Relaxed crystal structures

Hf3CuGa3 (C2/m), relaxed in r2SCAN:
{"group": "C2/m", "cell": {"a": 9.98, "b": 3.964, "c": 13.033, "beta": 109.34}, "sites": [["Hf", "4i", 0.0228, 0, 0.3756], ["Hf", "4i", 0.1064, 0, 0.9209], ["Hf", "4i", 0.2403, 0, 0.2243], ["Cu", "4i", 0.2629, 0, 0.6089], ["Ga", "4i", 0.3657, 0, 0.455], ["Ga", "4i", 0.3836, 0, 0.926], ["Ga", "4i", 0.4755, 0, 0.7693]]}

Hf3CuGa3 (Cmcm), relaxed in r2SCAN:
{"group": "Cmcm", "cell": {"a": 3.678, "b": 10.094, "c": 13.1}, "sites": [["Hf", "4c", 0, 0.0004, 0.25], ["Hf", "8f", 0, 0.3008, 0.0987], ["Cu", "4a", 0, 0, 0], ["Ga", "4c", 0, 0.7309, 0.25], ["Ga", "8f", 0, 0.5835, 0.0978]]}

Hf2CoCuSn2 (I-42d), relaxed in r2SCAN:
{"group": "I-42d", "cell": {"a": 6.116, "c": 12.19}, "sites": [["Co", "4a", 0, 0, 0], ["Cu", "4b", 0, 0, 0.5], ["Sn", "8d", 0.249, 0.25, 0.125], ["Hf", "8d", 0.7639, 0.25, 0.125]]}

Hf4RuCu (P4/mmm), relaxed in r2SCAN:
{"group": "P4/mmm", "cell": {"a": 3.206, "c": 10.831}, "sites": [["Hf", "2g", 0, 0, 0.3411], ["Hf", "2h", 0.5, 0.5, 0.1501], ["Ru", "1a", 0, 0, 0], ["Cu", "1d", 0.5, 0.5, 0.5]]}

Hf5Re4Cu (P4/mmm), relaxed in r2SCAN:
{"group": "P4/mmm", "cell": {"a": 3.279, "c": 16.144}, "sites": [["Hf", "1a", 0, 0, 0], ["Hf", "2g", 0, 0, 0.2014], ["Hf", "2g", 0, 0, 0.3982], ["Re", "2h", 0.5, 0.5, 0.1006], ["Re", "2h", 0.5, 0.5, 0.3049], ["Cu", "1d", 0.5, 0.5, 0.5]]}

Hf4RuCu (F-43m), relaxed in r2SCAN:
{"group": "F-43m", "cell": {"a": 12.212}, "sites": [["Hf", "16e", 0.8695, 0.8695, 0.8695], ["Hf", "24f", 0.306, 0, 0], ["Hf", "24g", 0.0645, 0.25, 0.25], ["Ru", "16e", 0.0871, 0.0871, 0.0871], ["Cu", "16e", 0.6525, 0.6525, 0.6525]]}
